Relaxed point defects in MgSiP2 (I-42d)

Each is one defect in a periodic cell, named by the atoms that it adds and removes. Nearby atoms may have rearranged, and its site needn't be the most stable one. Unless it was free, the lattice is the bulk crystal's, which may come from another functional.

One P vacancy (Mg12P23Si12, charge +3), relaxed in r2SCAN:
47
Lattice="-8.584 2.8613 -5.095 -2.8613 8.584 5.095 2.8613 8.584 -5.095" pbc="T T T"
Mg -5.726 8.503 -7.719
Mg -5.947 14.538 -7.43
Si -2.606 11.022 -7.254
P -7.098 12.584 -6.425
P -7.273 6.896 -6.325
P -4.363 10.174 -6.349
Si -5.494 6.101 -5.445
Si -5.713 11.465 -5.054
Si -5.738 17.141 -5.094
Mg -2.808 8.516 -4.999
Si 0.047 11.459 -5.035
Mg -2.855 14.325 -5.027
P -6.896 15.683 -3.868
P -4.58 7.103 -3.751
P 1.138 7.067 -3.771
P -6.921 10.038 -3.835
P -1.141 10.019 -3.81
P -4.489 12.85 -3.811
Mg -2.829 5.655 -2.559
Si -5.751 8.64 -2.553
Si -0.008 8.558 -2.553
Mg -8.617 11.458 -2.6
Si -5.673 14.3 -2.595
Mg -2.815 11.444 -2.526
P -7.112 7.414 -1.252
P -1.485 7.416 -1.317
P -9.982 9.806 -1.255
P -4.31 9.798 -1.296
P -7.172 13.143 -1.346
P -1.403 13.143 -1.276
P -4.295 15.49 -1.282
P -1.402 1.711 -1.243
P -4.297 4.027 -1.207
Mg 0.002 11.406 -0.062
Mg -0.242 16.967 -0.144
Mg -0.036 5.831 -0.015
Si -2.893 8.6 -0.032
Mg -5.714 11.485 -0.038
Si -2.88 14.27 -0.026
P -1.666 10.005 1.217
P -7.416 10.056 1.231
P -4.06 12.844 1.247
P -1.678 4.387 1.256
P -4.056 7.2 1.284
Si -2.868 11.398 2.464
Si -2.875 5.782 2.556
Mg -5.723 8.612 2.561

One P vacancy (Mg12P23Si12, charge -3), loosely relaxed in r2SCAN:
47
Lattice="-8.584 2.8613 -5.095 -2.8613 8.584 5.095 2.8613 8.584 -5.095" pbc="T T T"
Mg -5.693 8.695 -7.718
Si -3.254 11.635 -7.542
P -7.196 7.062 -6.557
P -7.01 12.583 -6.446
P -4.298 10.154 -6.179
Si -6.046 5.76 -5.071
Mg -2.832 14.22 -5.099
Mg -2.838 8.521 -4.978
Si -5.756 11.372 -5.027
Mg -8.347 3.032 -4.839
P 1.213 7.198 -3.966
P -6.934 15.749 -3.858
P -4.619 7.118 -3.824
P -1.099 10.001 -3.817
P -4.592 12.862 -3.781
P -6.997 9.991 -3.745
Mg -7.994 5.289 -2.768
Si 0.071 8.543 -2.58
Mg -2.856 11.42 -2.601
Mg -2.969 5.652 -2.533
Si -5.747 8.543 -2.526
Mg -8.631 11.499 -2.526
Si -5.797 14.314 -2.536
P -1.284 1.633 -1.263
P -1.45 7.386 -1.324
P -4.334 9.79 -1.27
P -1.429 13.135 -1.332
P -4.305 15.519 -1.32
P -4.266 3.924 -1.201
P -7.14 7.346 -1.236
P -10.045 9.832 -1.19
P -7.284 13.214 -1.22
Mg 0.085 11.433 -0.15
Si -2.874 14.325 -0.058
Si -2.703 2.852 0.035
Mg -0.049 5.691 -0.001
Si -8.57 8.619 0.008
Si -2.876 8.588 -0.037
Mg -5.871 11.457 -0.022
P -1.654 10.056 1.176
P -4.118 12.883 1.177
P -4.03 7.154 1.265
P -1.49 4.178 1.447
P -7.568 10.141 1.358
Si -2.79 5.737 2.539
Mg -5.732 8.676 2.511
Si -2.886 11.491 2.456

One P vacancy (Mg12P23Si12, charge +1), relaxed in r2SCAN:
47
Lattice="-8.584 2.8613 -5.095 -2.8613 8.584 5.095 2.8613 8.584 -5.095" pbc="T T T"
Mg -5.736 11.372 -10.12
Mg -5.718 8.528 -7.586
P -7.099 12.648 -6.458
P -4.309 10.294 -6.4
P -7.185 6.859 -6.318
Mg -2.863 8.581 -5.115
Si -5.728 11.466 -5.109
Mg -2.863 14.308 -5.059
Si -5.723 17.136 -5.089
Si -5.742 5.689 -5.05
P -6.914 10.013 -3.865
P -1.184 10.015 -3.853
P -4.559 7.136 -3.815
P 1.182 7.097 -3.769
P -4.551 12.866 -3.8
P -6.922 15.715 -3.813
Si -5.71 2.855 -2.573
Mg -2.843 5.731 -2.559
Mg -8.604 5.803 -2.61
Si -5.728 8.6 -2.569
Si 0.001 8.588 -2.576
Mg -8.576 11.432 -2.573
Mg -2.851 11.444 -2.556
Si -5.745 14.292 -2.528
Mg -2.857 17.179 -2.49
P -4.306 4.07 -1.298
P -7.14 7.385 -1.297
P -1.437 7.434 -1.297
P -4.292 9.773 -1.296
P -1.426 13.131 -1.283
P -4.306 15.472 -1.254
P -1.377 1.672 -1.199
P -9.992 9.786 -1.24
P -7.189 13.09 -1.243
Si -2.864 2.876 -0.004
Mg -0.02 5.751 -0.045
Si -2.868 8.6 -0.013
Mg -5.707 11.44 -0.018
Mg 0.02 11.44 -0.047
Si -2.865 14.278 0.006
P -1.699 4.346 1.246
P -4.06 7.189 1.278
P -7.392 10.015 1.253
P -1.65 10.009 1.251
P -4.043 12.849 1.289
Si -2.842 11.412 2.54
Si -2.879 5.772 2.563

One P vacancy (Mg12P23Si12, charge -1), loosely relaxed in r2SCAN:
47
Lattice="-8.584 2.8613 -5.095 -2.8613 8.584 5.095 2.8613 8.584 -5.095" pbc="T T T"
Mg -5.687 8.654 -7.709
Si -3.111 11.34 -7.68
P -7.189 7.061 -6.535
P -7.013 12.628 -6.486
P -4.277 10.106 -6.183
Mg -8.515 14.283 -5.183
Si -6.08 5.745 -5.067
Si -5.725 11.386 -5.076
Mg -2.843 14.243 -5.07
Si -5.674 17.113 -5.086
Mg -2.852 8.467 -4.95
Mg -8.125 3.081 -4.768
P 1.258 7.243 -3.922
P -4.665 7.08 -3.821
P -6.975 10.01 -3.803
P -1.165 10.028 -3.816
P -4.585 12.851 -3.767
P -6.914 15.713 -3.834
Mg -8.358 5.662 -2.826
Mg -2.952 5.68 -2.572
Si -5.744 8.565 -2.558
Si 0.05 8.592 -2.599
Mg -2.875 11.435 -2.539
Mg -8.602 11.476 -2.542
Si -5.799 14.286 -2.492
Mg -2.787 17.185 -2.443
P -1.461 7.432 -1.357
P -4.369 3.958 -1.345
P -7.142 7.324 -1.309
P -4.346 9.783 -1.262
P -1.407 13.132 -1.299
P -4.295 15.479 -1.264
P -1.275 1.682 -1.151
P -9.972 9.8 -1.186
P -7.312 13.177 -1.191
Mg -0.044 5.757 -0.075
Si -2.86 2.872 -0.026
Si -2.872 8.606 -0.029
Mg -5.846 11.464 -0.005
Si -2.827 14.322 -0.012
P -1.664 10.042 1.223
P -4.081 12.888 1.212
P -1.65 4.295 1.268
P -4.027 7.155 1.266
P -7.399 9.951 1.337
Si -2.872 11.498 2.503
Si -2.818 5.766 2.573

One P vacancy (Mg12P23Si12, charge +2, atomic moments summing to 0.3 μB), loosely relaxed in r2SCAN:
47
Lattice="-8.584 2.8613 -5.095 -2.8613 8.584 5.095 2.8613 8.584 -5.095" pbc="T T T"
Mg -5.721 8.518 -7.68
Mg -5.841 14.462 -7.579
Si -2.687 11.158 -7.402
P -7.222 6.92 -6.368
P -4.345 10.206 -6.353
P -7.092 12.613 -6.441
Si -5.661 5.877 -5.231
Si -5.72 11.466 -5.071
Mg -2.859 14.319 -5.054
Si -5.731 17.128 -5.096
Mg -2.826 8.544 -5.041
P -4.565 7.131 -3.786
P 1.151 7.09 -3.778
P -6.925 10.03 -3.846
P -1.16 10.024 -3.823
P -4.514 12.863 -3.808
P -6.907 15.696 -3.844
Mg -2.844 5.697 -2.565
Si -5.734 8.625 -2.567
Si -0.006 8.574 -2.561
Mg -8.599 11.454 -2.58
Si -5.712 14.295 -2.562
Mg -2.836 11.446 -2.538
Mg -2.844 17.176 -2.501
P -7.124 7.404 -1.283
P -1.466 7.427 -1.305
P -4.308 9.792 -1.291
P -7.187 13.128 -1.294
P -1.415 13.138 -1.279
P -4.303 15.483 -1.27
P -1.389 1.696 -1.223
P -4.293 4.041 -1.244
P -9.985 9.794 -1.247
Mg 0.013 11.422 -0.058
Mg -0.143 17.027 -0.054
Si -2.83 2.875 0.039
Mg -0.025 5.793 -0.039
Si -2.884 8.606 -0.021
Mg -5.718 11.476 -0.034
Si -2.876 14.276 -0.013
P -7.382 10.012 1.234
P -1.664 10.013 1.236
P -1.685 4.374 1.253
P -4.058 7.191 1.276
P -4.057 12.85 1.265
Si -2.856 11.418 2.505
Si -2.878 5.779 2.561

One P vacancy (Mg12P23Si12, charge -2, atomic moments summing to 0.3 μB), loosely relaxed in r2SCAN:
47
Lattice="-8.584 2.8613 -5.095 -2.8613 8.584 5.095 2.8613 8.584 -5.095" pbc="T T T"
Mg -5.684 8.679 -7.713
Si -3.178 11.568 -7.567
P -7.187 7.07 -6.542
P -7.009 12.602 -6.463
P -4.284 10.146 -6.188
Mg -8.501 14.297 -5.234
Si -6.051 5.772 -5.056
Mg -2.834 14.243 -5.061
Mg -2.838 8.508 -4.977
Si -5.752 11.374 -5.048
Mg -8.376 3.005 -4.903
P 1.212 7.192 -3.934
P -6.927 15.735 -3.851
P -4.626 7.122 -3.817
P -6.987 9.998 -3.76
P -1.131 10.011 -3.804
P -4.597 12.855 -3.774
Mg -8.006 5.31 -2.817
Si 0.06 8.561 -2.579
Mg -2.87 11.427 -2.569
Mg -2.96 5.673 -2.543
Si -5.744 8.555 -2.526
Mg -8.618 11.494 -2.529
Si -5.809 14.301 -2.518
P -1.31 1.675 -1.257
P -7.146 7.324 -1.277
P -1.449 7.403 -1.324
P -4.333 9.783 -1.251
P -1.428 13.136 -1.322
P -4.309 15.507 -1.311
P -4.291 3.955 -1.229
P -10.014 9.807 -1.207
P -7.304 13.206 -1.203
Si -2.766 2.865 0.032
Mg -0.047 5.71 -0.011
Si -8.561 8.579 0.003
Si -2.859 8.599 -0.021
Mg -5.864 11.468 -0.021
Si -2.872 14.321 -0.048
P -1.648 10.063 1.199
P -4.11 12.889 1.19
P -4.014 7.154 1.274
P -7.526 10.095 1.334
P -1.532 4.2 1.398
Si -2.793 5.723 2.545
Mg -5.724 8.658 2.546
Si -2.87 11.511 2.47

One Mg vacancy (Mg11P24Si12, charge -2), relaxed in r2SCAN:
47
Lattice="-8.584 2.8613 -5.095 -2.8613 8.584 5.095 2.8613 8.584 -5.095" pbc="T T T"
Mg -5.741 8.661 -7.787
P -7.109 6.947 -6.398
P -4.304 10.278 -6.418
P -7.17 12.635 -6.401
Si -5.723 5.719 -5.083
Mg -8.581 8.583 -5.097
Mg -2.859 8.616 -5.145
Si -5.744 11.444 -5.126
P -6.932 4.19 -4.011
P 1.209 7.244 -3.954
P -4.516 7.186 -3.842
P -6.932 10.043 -3.791
P -1.185 10.036 -3.847
P -4.538 12.86 -3.834
P -6.889 15.71 -3.839
Mg -8.564 5.618 -2.714
Si -5.738 2.898 -2.631
Mg -2.864 5.729 -2.555
Si -5.728 8.576 -2.555
Si 0.005 8.551 -2.611
Si -5.717 14.291 -2.55
Mg -2.859 11.439 -2.545
Si 0.048 14.319 -2.476
Mg -8.679 11.423 -2.418
Mg -2.765 17.194 -2.418
P -4.315 4.06 -1.298
P -7.162 7.343 -1.334
P -1.436 7.413 -1.275
P -4.303 9.766 -1.254
P -7.143 13.118 -1.265
P -1.451 13.123 -1.258
P -4.291 15.48 -1.272
P -1.335 1.645 -1.123
P -10.094 9.802 -1.109
Si -2.841 2.874 -0.057
Si -8.587 8.561 -0.052
Mg -5.715 5.73 -0.001
Si -2.866 8.579 0.029
Mg -5.747 11.423 0.049
Mg -0.013 11.43 0.002
Si -2.864 14.326 0.047
P -1.693 4.303 1.277
P -4.037 7.137 1.31
P -7.385 9.942 1.315
P -1.694 10.023 1.31
P -4.051 12.854 1.288
Si -2.898 11.44 2.622

One Mg vacancy (Mg11P24Si12, charge -1, atomic moments summing to 0.5 μB), relaxed in r2SCAN:
47
Lattice="-8.584 2.8613 -5.095 -2.8613 8.584 5.095 2.8613 8.584 -5.095" pbc="T T T"
Mg -5.719 8.656 -7.783
P -7.098 6.96 -6.393
P -4.31 10.273 -6.41
P -7.17 12.638 -6.397
Si -5.706 5.733 -5.095
Mg -8.579 8.594 -5.1
Mg -2.865 8.607 -5.142
Si -5.746 11.446 -5.122
P -6.94 4.241 -3.978
P 1.202 7.226 -3.948
P -1.195 10.036 -3.851
P -4.519 7.183 -3.829
P -6.932 10.041 -3.794
P -4.535 12.86 -3.839
P -6.889 15.704 -3.833
Mg -8.586 5.648 -2.67
Si -5.748 2.866 -2.629
Mg -2.857 5.734 -2.559
Si -5.732 8.583 -2.553
Si 0.005 8.573 -2.611
Si -5.721 14.278 -2.553
Mg -2.869 11.436 -2.546
Si 0.038 14.329 -2.466
Mg -8.661 11.426 -2.433
Mg -2.787 17.142 -2.436
P -4.314 4.054 -1.326
P -7.167 7.353 -1.328
P -1.428 7.413 -1.289
P -4.302 9.766 -1.255
P -7.143 13.111 -1.261
P -1.446 13.113 -1.262
P -4.302 15.461 -1.262
P -1.377 1.667 -1.163
P -10.08 9.81 -1.105
Si -2.868 2.896 -0.029
Mg -5.717 5.725 -0.01
Si -8.584 8.552 -0.031
Si -2.86 8.58 0.017
Mg -5.74 11.422 0.044
Mg -0.008 11.429 0.004
Si -2.865 14.303 0.031
P -1.692 4.315 1.279
P -4.03 7.132 1.295
P -7.38 9.944 1.311
P -1.68 10.013 1.305
P -4.046 12.843 1.306
Si -2.848 11.444 2.612

One Si vacancy (Mg12P24Si11, charge -4), relaxed in r2SCAN:
47
Lattice="-8.584 2.8613 -5.095 -2.8613 8.584 5.095 2.8613 8.584 -5.095" pbc="T T T"
Mg -5.7 11.427 -10.129
Si -2.819 11.321 -7.666
Mg -5.651 8.747 -7.561
Mg -5.788 14.118 -7.477
P -7.155 6.947 -6.4
P -4.287 10.438 -6.38
P -7.233 12.537 -6.236
Mg -3.016 8.717 -5.171
Si -5.743 5.711 -5.124
Si -0.031 11.456 -5.083
Mg -8.551 14.29 -5.133
Mg -8.536 8.611 -4.994
Mg -2.922 14.167 -4.941
P -6.789 9.943 -3.888
P -1.283 10.043 -3.873
P -6.863 4.269 -3.808
P -4.57 7.129 -3.833
P 1.132 7.21 -3.762
P -4.669 12.855 -3.802
P -6.905 15.778 -3.782
Mg -8.431 11.384 -2.715
Mg -2.864 5.721 -2.592
Si -5.865 8.515 -2.571
Mg -2.975 11.517 -2.613
Si -5.604 14.341 -2.561
Mg -2.87 17.164 -2.555
Si -0.042 8.743 -2.488
Si 0.029 14.295 -2.516
P -1.431 1.669 -1.253
P -4.268 4.053 -1.307
P -1.441 7.375 -1.289
P -4.292 9.68 -1.337
P -9.967 9.798 -1.28
P -1.439 13.134 -1.253
P -7.166 13.182 -1.347
P -7.153 7.262 -1.184
P -4.324 15.602 -1.163
Mg -5.681 11.469 -0.208
Si -8.553 8.552 -0.002
Si -2.871 8.558 -0.024
Si -2.851 14.376 0.003
P -7.276 10.035 1.139
P -4.036 12.861 1.219
P -1.654 4.256 1.315
P -4.031 7.12 1.287
P -1.687 9.999 1.278
Si -2.859 11.439 2.545

One Si vacancy (Mg12P24Si11, charge -3, atomic moments summing to 0.5 μB), loosely relaxed in r2SCAN:
47
Lattice="-8.584 2.8613 -5.095 -2.8613 8.584 5.095 2.8613 8.584 -5.095" pbc="T T T"
Mg -5.698 11.437 -10.125
Si -2.809 11.333 -7.661
Mg -5.643 8.712 -7.567
Mg -5.687 14.147 -7.518
P -7.159 6.943 -6.402
P -4.319 10.458 -6.39
P -7.221 12.566 -6.32
Mg -3.009 8.727 -5.16
Si -5.73 5.728 -5.133
Si -0.014 11.443 -5.078
Mg -8.558 14.292 -5.056
Mg -8.564 8.574 -4.995
Mg -2.917 14.187 -4.958
P -6.885 9.983 -3.885
P -6.832 4.265 -3.826
P -4.578 7.164 -3.84
P 1.157 7.165 -3.784
P -1.259 10.048 -3.826
P -4.689 12.874 -3.849
P -6.886 15.776 -3.788
Mg -2.888 5.724 -2.6
Si -5.843 8.58 -2.594
Mg -8.484 11.389 -2.627
Mg -2.989 11.54 -2.629
Si -5.603 14.341 -2.561
Si -0.044 8.63 -2.53
Si 0.024 14.284 -2.511
P -1.423 1.664 -1.253
P -4.263 4.049 -1.286
P -1.449 7.351 -1.28
P -4.283 9.712 -1.338
P -9.995 9.783 -1.254
P -1.444 13.113 -1.254
P -7.154 13.185 -1.337
P -7.125 7.309 -1.216
P -4.319 15.601 -1.167
Mg -5.692 11.467 -0.174
Si -8.548 8.557 -0.011
Si -2.875 8.56 -0.025
Si -2.865 14.351 -0.003
P -7.288 10.023 1.161
P -4.049 12.861 1.233
P -1.653 4.225 1.346
P -4.027 7.113 1.283
P -1.688 9.985 1.288
Mg -5.719 8.572 2.54
Si -2.863 11.439 2.542

One interstitial P atom (Mg12P25Si12, charge +1), relaxed in r2SCAN:
49
Lattice="-8.584 2.8613 -5.095 -2.8613 8.584 5.095 2.8613 8.584 -5.095" pbc="T T T"
Mg -5.659 8.603 -7.855
Si -2.882 11.183 -7.27
Mg -5.875 14.407 -7.213
P -7.258 7.051 -6.633
P -7.19 12.464 -6.287
P -4.305 9.919 -6.129
Si -5.573 6.021 -5.737
Si -5.711 11.32 -5.062
Mg -8.5 2.951 -4.962
Si 0.117 11.401 -4.969
Mg -2.675 8.392 -4.927
P -4.431 12.803 -3.962
P -6.825 15.736 -4.015
P -5.278 4.833 -3.946
P -4.676 7.086 -3.885
P 1.182 7.163 -3.897
P -6.975 9.985 -3.809
P -1.118 9.982 -3.736
P -7.089 4.131 -3.091
Si -5.563 14.333 -2.816
Mg -8.665 11.475 -2.696
Mg -2.919 5.532 -2.575
Si -0.009 8.477 -2.529
Si -5.793 8.609 -2.546
Mg -2.818 11.446 -2.55
P -7.084 13.216 -1.706
P -4.242 15.48 -1.381
P -1.534 7.313 -1.346
P -4.34 9.793 -1.325
P -1.375 13.133 -1.298
P -1.328 1.69 -1.221
P -7.089 7.45 -1.184
P -9.985 9.88 -1.242
P -4.228 3.904 -1.107
Si -2.922 8.564 -0.076
Mg -5.896 11.547 -0.111
Si -2.844 14.298 -0.081
Mg -5.639 5.694 -0.024
Mg -0.044 5.713 -0.019
Si -8.526 8.697 -0.013
Mg -0.007 11.403 -0.025
P -4.11 12.864 1.123
P -1.741 10.02 1.158
P -4.038 7.156 1.267
P -7.401 10.077 1.349
P -1.586 4.289 1.389
Si -2.941 11.437 2.405
Si -2.816 5.78 2.564
Mg -5.653 8.639 2.558

One interstitial P atom (Mg12P25Si12, charge +3), loosely relaxed in r2SCAN:
49
Lattice="-8.584 2.8613 -5.095 -2.8613 8.584 5.095 2.8613 8.584 -5.095" pbc="T T T"
P -4.904 11.925 -8.247
Mg -5.461 8.829 -7.899
Si -2.891 11.233 -7.273
Mg -5.868 14.76 -7.334
P -6.588 12.319 -6.752
P -6.993 7.259 -6.683
P -4.124 9.917 -5.999
Si -5.801 5.953 -5.35
Mg -8.533 8.612 -5.165
Si -5.559 11.268 -4.972
Mg -2.759 14.325 -4.896
Mg -2.746 8.287 -4.713
P -7.772 5.156 -4.444
P -6.868 15.684 -3.958
P 1.092 6.975 -3.947
P -6.934 9.995 -3.771
P -1.022 9.982 -3.811
P -4.529 12.855 -3.799
P -4.681 6.963 -3.702
Si 0.098 8.466 -2.654
Mg -2.806 11.403 -2.659
Mg -8.59 11.472 -2.582
Si -5.794 14.257 -2.579
Mg -3.049 17.106 -2.575
Mg -2.863 5.623 -2.522
Si -5.694 8.588 -2.532
P -1.478 13.16 -1.407
P -1.405 7.424 -1.331
P -9.898 9.763 -1.28
P -4.246 9.811 -1.336
P -7.248 13.138 -1.279
P -4.384 15.431 -1.281
P -4.27 4.011 -1.142
P -6.985 7.468 -1.095
P -0.837 1.99 -0.891
Mg -0.276 16.778 -0.338
Si -2.818 8.668 -0.054
Mg -5.784 11.425 -0.093
Mg -0.04 11.593 -0.133
Si -2.979 14.179 -0.087
Si -2.766 2.936 0.133
Si -8.506 8.611 0.062
P -1.546 10.067 1.162
P -4.12 12.77 1.228
P -1.698 4.48 1.315
P -7.45 10.138 1.345
P -3.999 7.36 1.375
Si -2.634 11.606 2.407
Si -2.875 5.849 2.575

One interstitial P atom (Mg12P25Si12, charge -1), relaxed in r2SCAN:
49
Lattice="-8.584 2.8613 -5.095 -2.8613 8.584 5.095 2.8613 8.584 -5.095" pbc="T T T"
Mg -5.754 8.533 -7.801
Si -2.882 11.388 -7.676
P -7.063 6.83 -6.439
P -4.348 10.239 -6.418
P -7.145 12.827 -6.185
Si -5.729 5.648 -5.093
Mg -2.92 8.619 -5.083
Si -5.701 11.474 -5.106
Mg -2.839 14.265 -5.071
Mg -8.538 14.448 -4.84
P -6.96 4.156 -3.909
P -6.91 10.009 -3.908
P -4.551 7.116 -3.815
P -1.223 10.108 -3.835
P -4.499 12.872 -3.774
P -6.742 15.777 -3.715
P 0.948 7.318 -3.262
Mg -8.599 5.711 -2.671
Mg -8.575 11.474 -2.676
Si -5.759 8.573 -2.591
Mg -2.904 11.432 -2.519
Si -5.649 14.292 -2.465
Mg -2.862 17.052 -2.457
Mg -2.948 5.795 -2.361
Si -0.14 8.907 -2.296
P -0.937 12.767 -1.721
P -9.852 9.723 -1.393
P -4.343 3.992 -1.278
P -7.118 7.327 -1.316
P -4.392 9.802 -1.26
P -7.145 13.083 -1.294
P -1.416 1.536 -1.197
P -1.551 7.591 -1.183
P -4.319 15.482 -1.099
Mg 0.172 5.891 -0.447
Si -2.835 2.846 -0.057
P -1.067 14.15 -0.104
Si -8.489 8.55 -0.034
Mg -0.159 16.751 0.016
Si -3.007 8.647 0.081
Mg -5.761 11.474 0.071
Si -3.098 14.51 0.518
P -1.421 4.338 0.867
P -4.029 7.092 1.318
P -7.339 9.956 1.311
P -1.759 10.084 1.261
P -4.201 12.86 1.53
Si -2.558 5.634 2.274
Si -2.902 11.39 2.648

One interstitial P atom (Mg12P25Si12, charge -3), loosely relaxed in r2SCAN:
49
Lattice="-8.584 2.8613 -5.095 -2.8613 8.584 5.095 2.8613 8.584 -5.095" pbc="T T T"
Si -2.853 11.469 -7.577
Mg -5.678 8.564 -7.499
P -7.068 12.623 -6.372
P -7.046 6.808 -6.322
P -4.213 10.236 -6.266
Si -5.429 5.602 -5.179
P -3.178 5.955 -5.212
Mg -2.786 8.415 -5.078
Mg -8.519 2.935 -5.041
Si -5.703 11.406 -5.033
Mg -2.916 14.314 -4.981
Mg -8.432 14.206 -4.899
Si -5.774 17.183 -4.927
P -7 9.942 -3.941
P -6.801 4.339 -3.788
P 1.304 7.149 -3.77
P -1.147 9.993 -3.844
P -4.541 12.827 -3.72
P -4.771 7.355 -3.611
P -6.862 15.72 -3.635
Mg -8.898 11.105 -2.857
Mg -2.935 5.808 -2.665
Si 0.065 8.588 -2.571
Mg -8.482 5.762 -2.539
Mg -2.861 11.37 -2.479
Si 0.005 14.237 -2.517
Si -5.893 8.718 -2.397
Si -5.78 14.166 -2.313
P -7.572 12.787 -1.821
P -3.855 15.51 -1.564
P -1.453 7.444 -1.359
P -1.355 1.728 -1.279
P -4.272 4.107 -1.235
P -10.093 9.703 -1.178
P -1.323 12.99 -1.205
P -7.229 7.455 -1.111
P -4.456 9.887 -1.122
Mg -0.011 5.641 -0.2
Si -2.94 8.593 -0.093
Mg -5.912 11.806 -0.1
Si -2.832 2.879 -0.012
Si -2.735 14.333 -0.048
P -3.994 7.122 1.245
P -1.734 9.963 1.168
P -1.616 4.289 1.27
P -7.391 10.125 1.278
P -3.961 12.902 1.306
Mg -5.556 8.759 2.375
Si -2.743 11.458 2.515

One interstitial P atom (Mg12P25Si12, charge +2, atomic moments summing to 0.5 μB), loosely relaxed in r2SCAN:
49
Lattice="-8.584 2.8613 -5.095 -2.8613 8.584 5.095 2.8613 8.584 -5.095" pbc="T T T"
Mg -5.67 8.574 -7.825
Si -2.921 11.161 -7.316
Mg -5.874 14.418 -7.299
P -7.271 6.994 -6.56
P -7.156 12.484 -6.315
P -4.322 9.924 -6.139
Si -5.527 6.03 -5.738
Si -5.71 11.331 -5.061
Mg -8.531 2.93 -4.997
Si 0.098 11.417 -4.991
Mg -2.668 8.414 -4.948
P -6.835 15.726 -3.99
P -5.155 4.822 -3.879
P -4.679 7.087 -3.882
P 1.184 7.14 -3.869
P -4.427 12.784 -3.919
P -6.971 9.992 -3.808
P -1.115 9.991 -3.753
P -7.049 4.167 -3.178
Si -5.557 14.342 -2.794
Mg -8.682 11.454 -2.686
Mg -2.868 5.566 -2.531
Si 0.01 8.497 -2.538
Si -5.803 8.615 -2.537
Mg -2.804 11.428 -2.523
P -7.082 13.181 -1.691
P -4.235 15.484 -1.373
P -1.514 7.35 -1.338
P -4.335 9.776 -1.32
P -1.375 13.126 -1.286
P -1.352 1.7 -1.24
P -7.119 7.448 -1.199
P -10.002 9.861 -1.248
P -4.313 3.909 -1.107
Si -2.918 8.566 -0.062
Mg -5.86 11.518 -0.113
Si -2.843 14.291 -0.073
Mg -5.684 5.743 0.009
Mg -0.041 5.741 -0.014
Si -8.549 8.687 -0.012
Mg 0.011 11.396 -0.038
P -4.111 12.862 1.139
P -1.728 10.022 1.156
P -4.043 7.161 1.27
P -7.413 10.079 1.327
P -1.609 4.311 1.351
Si -2.936 11.424 2.396
Mg -5.67 8.64 2.538
Si -2.834 5.773 2.561

One interstitial P atom (Mg12P25Si12, charge -2, atomic moments summing to 0.4 μB), loosely relaxed in r2SCAN:
49
Lattice="-8.584 2.8613 -5.095 -2.8613 8.584 5.095 2.8613 8.584 -5.095" pbc="T T T"
Si -2.842 11.467 -7.591
Mg -5.662 8.572 -7.523
P -7.085 12.626 -6.373
P -7.056 6.842 -6.338
P -4.224 10.255 -6.283
P -3.242 5.904 -5.323
Si -5.521 5.637 -5.167
Mg -2.815 8.454 -5.092
Mg -8.541 2.92 -5.021
Si -5.707 11.426 -5.045
Mg -8.475 14.25 -4.99
Mg -2.882 14.315 -5.037
Si -5.758 17.172 -4.952
P -6.979 9.975 -3.903
P -6.824 4.33 -3.785
P 1.287 7.141 -3.751
P -1.152 9.994 -3.842
P -4.527 12.846 -3.75
P -6.88 15.71 -3.688
P -4.738 7.318 -3.631
Mg -8.895 11.099 -2.793
Mg -2.914 5.785 -2.671
Si 0.052 8.586 -2.56
Mg -8.499 5.759 -2.531
Mg -2.857 11.385 -2.513
Si 0.001 14.243 -2.517
Si -5.854 8.715 -2.407
Si -5.779 14.189 -2.396
P -7.527 12.769 -1.728
P -3.926 15.549 -1.462
P -1.343 1.732 -1.258
P -4.255 4.092 -1.253
P -1.446 7.428 -1.336
P -10.106 9.695 -1.157
P -4.392 9.871 -1.152
P -1.367 13.019 -1.235
P -7.206 7.457 -1.142
Mg 0.006 5.662 -0.15
Si -2.908 8.592 -0.062
Mg -5.849 11.702 -0.069
Si -2.827 2.879 -0.002
Si -2.745 14.333 -0.023
P -1.697 9.98 1.194
P -1.619 4.293 1.281
P -3.998 7.13 1.261
P -7.382 10.09 1.292
P -3.962 12.892 1.301
Mg -5.559 8.743 2.44
Si -2.751 11.457 2.526

One interstitial Mg atom (Mg13P24Si12, charge +2), relaxed in r2SCAN:
49
Lattice="-8.584 2.8613 -5.095 -2.8613 8.584 5.095 2.8613 8.584 -5.095" pbc="T T T"
Mg -5.7 11.46 -10.131
Mg -5.696 8.608 -7.584
Si -2.85 11.454 -7.607
P -7.145 12.639 -6.401
P -7.115 6.939 -6.296
P -4.283 10.297 -6.321
Mg -2.865 8.57 -5.127
Si -5.745 11.479 -5.109
Mg -8.427 14.337 -5.086
Si -5.7 5.739 -5.035
Mg -8.571 8.593 -5.035
P -1.123 9.942 -3.896
P -4.59 12.958 -3.889
P -6.878 4.299 -3.787
P 1.231 7.147 -3.781
P -4.511 7.188 -3.786
P -6.908 10.062 -3.81
P -6.892 15.79 -3.775
Mg -2.856 11.451 -3.029
Si -5.742 8.618 -2.58
Mg -8.53 5.737 -2.522
Mg -2.917 5.763 -2.459
Si 0.018 8.572 -2.545
Mg -8.533 11.426 -2.457
Si -5.721 14.33 -2.533
Mg -2.839 17.172 -2.522
P -1.393 7.39 -1.253
P -7.134 7.465 -1.263
P -4.241 9.784 -1.292
P -1.459 13.131 -1.317
P -4.283 15.502 -1.268
P -1.406 1.668 -1.243
P -4.283 4.038 -1.218
P -10.036 9.773 -1.239
P -7.148 13.166 -1.246
Mg -2.845 11.459 -0.195
Si -2.824 2.86 0.012
Mg -5.725 5.767 -0.032
Si -2.835 8.523 0.019
Si -8.576 8.613 0.024
Si -2.85 14.385 0.021
Mg -5.839 11.458 0.052
P -1.643 4.27 1.304
P -4.046 7.14 1.289
P -7.396 10.004 1.334
P -1.628 10.011 1.336
P -4.037 12.91 1.356
Si -2.812 5.721 2.522
Si -2.821 11.46 2.69
